Relaxed surfaces of IrSnNb6 (Pm-3)

Miller indices refer to the conventional cell with roughly a = 5.2 Å. A slab's termination, or an adsorbate's site, needn't be the most stable one. Unless it was free, the lattice is the bulk crystal's, which may come from another functional.

A (100) slab with Nb2Sn3 beyond the crystal's formula (Ir2Nb14Sn5), relaxed in r2SCAN:
21
Lattice="5.2216 0 0 0 5.2216 0 0 0 27.9154" pbc="T T F"
Sn 0 2.611 7.106
Sn 2.611 2.611 8.643
Nb 1.257 0 8.868
Nb 3.965 0 8.868
Nb 0 2.611 10.084
Nb 2.611 1.275 11.317
Nb 2.611 3.946 11.317
Ir 0 0 11.399
Nb 0 2.611 12.603
Nb 1.271 0 13.958
Nb 3.95 0 13.958
Sn 2.611 2.611 13.958
Nb 0 2.611 15.312
Ir 0 0 16.516
Nb 2.611 1.275 16.599
Nb 2.611 3.946 16.599
Nb 0 2.611 17.831
Nb 1.257 0 19.048
Nb 3.965 0 19.048
Sn 2.611 2.611 19.272
Sn 0 2.611 20.809

A (100) slab with Sn6 beyond the crystal's formula (Ir4Nb24Sn10), relaxed in r2SCAN:
38
Lattice="5.2216 0 0 0 10.4432 0 0 0 25.2232" pbc="T T F"
Sn 2.611 2.611 7.216
Sn 2.611 7.832 7.216
Sn 4.072 0 7.362
Sn 1.15 5.222 7.362
Nb 1.416 0 7.867
Nb 3.805 5.222 7.867
Nb 0 2.611 8.558
Nb 0 7.832 8.558
Nb 2.751 1.287 9.989
Nb 2.47 3.934 9.989
Nb 2.47 6.509 9.989
Nb 2.751 9.156 9.989
Ir 0.023 0 10.086
Ir 5.198 5.222 10.086
Nb 0 2.611 11.214
Nb 0 7.832 11.214
Nb 1.271 0 12.53
Nb 3.95 5.222 12.53
Sn 2.611 2.611 12.612
Sn 2.611 7.832 12.612
Nb 3.95 0 12.693
Nb 1.271 5.222 12.693
Nb 0 2.611 14.01
Nb 0 7.832 14.01
Ir 5.198 0 15.137
Ir 0.023 5.222 15.137
Nb 2.47 1.287 15.234
Nb 2.751 3.934 15.234
Nb 2.751 6.509 15.234
Nb 2.47 9.156 15.234
Nb 0 2.611 16.665
Nb 0 7.832 16.665
Nb 3.805 0 17.356
Nb 1.416 5.222 17.356
Sn 1.15 0 17.861
Sn 4.072 5.222 17.861
Sn 2.611 2.611 18.007
Sn 2.611 7.832 18.007

A (100) slab with Nb2Sn4 beyond the crystal's formula (Ir4Nb26Sn8), relaxed in r2SCAN:
38
Lattice="7.3844 0 0 0 7.3844 0 0 0 25.2232" pbc="T T F"
Sn 3.603 0.008 7.215
Sn 7.377 3.782 7.215
Sn 6.488 0.897 7.318
Nb 2.824 4.56 7.597
Nb 4.54 2.845 7.718
Nb 0.97 6.414 7.895
Nb 1.824 1.858 8.546
Nb 5.527 5.56 8.546
Nb 4.651 0.927 9.967
Nb 6.458 2.734 9.967
Nb 0.985 4.57 10.005
Nb 2.814 6.4 10.005
Ir 7.336 0.048 10.085
Ir 3.683 3.701 10.093
Nb 1.856 1.846 11.222
Nb 5.538 5.528 11.222
Sn 3.692 0 12.612
Nb 4.581 2.803 12.565
Sn 0 3.692 12.612
Nb 0.899 6.486 12.557
Nb 6.486 0.899 12.666
Nb 2.803 4.581 12.658
Nb 1.846 1.856 14.001
Nb 5.528 5.538 14.001
Ir 3.701 3.683 15.13
Ir 0.048 7.336 15.138
Nb 4.57 0.985 15.218
Nb 6.4 2.814 15.218
Nb 0.927 4.651 15.256
Nb 2.734 6.458 15.256
Nb 1.858 1.824 16.677
Nb 5.56 5.527 16.677
Nb 6.414 0.97 17.328
Nb 2.845 4.54 17.505
Nb 4.56 2.824 17.626
Sn 0.897 6.488 17.905
Sn 0.008 3.603 18.008
Sn 3.782 7.377 18.008

A (100) slab with Nb2Sn beyond the crystal's formula (Ir2Nb14Sn3), relaxed in r2SCAN:
19
Lattice="5.2216 0 0 0 5.2216 0 0 0 25.2232" pbc="T T F"
Sn 2.611 2.611 7.179
Nb 1.262 0 7.663
Nb 3.959 0 7.663
Nb 0 2.611 8.549
Nb 2.611 1.285 9.992
Nb 2.611 3.936 9.992
Ir 0 0 10.081
Nb 0 2.611 11.229
Nb 1.267 0 12.612
Nb 3.954 0 12.612
Sn 2.611 2.611 12.612
Nb 0 2.611 13.994
Ir 0 0 15.142
Nb 2.611 1.285 15.231
Nb 2.611 3.936 15.231
Nb 0 2.611 16.674
Nb 1.262 0 17.56
Nb 3.959 0 17.56
Sn 2.611 2.611 18.044

A (100) slab with Nb8Sn3 beyond the crystal's formula (IrNb14Sn4), relaxed in r2SCAN:
19
Lattice="5.2216 0 0 0 5.2216 0 0 0 25.2232" pbc="T T F"
Sn 0 0 7.21
Nb 2.611 1.369 7.501
Nb 2.611 3.853 7.501
Nb 0 2.611 8.575
Nb 1.29 0 10.008
Nb 3.931 0 10.008
Sn 2.611 2.611 10.046
Nb 0 2.611 11.38
Ir 0 0 12.612
Nb 2.611 1.269 12.612
Nb 2.611 3.953 12.612
Nb 0 2.611 13.843
Nb 1.29 0 15.215
Nb 3.931 0 15.215
Sn 2.611 2.611 15.178
Nb 0 2.611 16.649
Nb 2.611 1.369 17.722
Nb 2.611 3.853 17.722
Sn 0 0 18.013
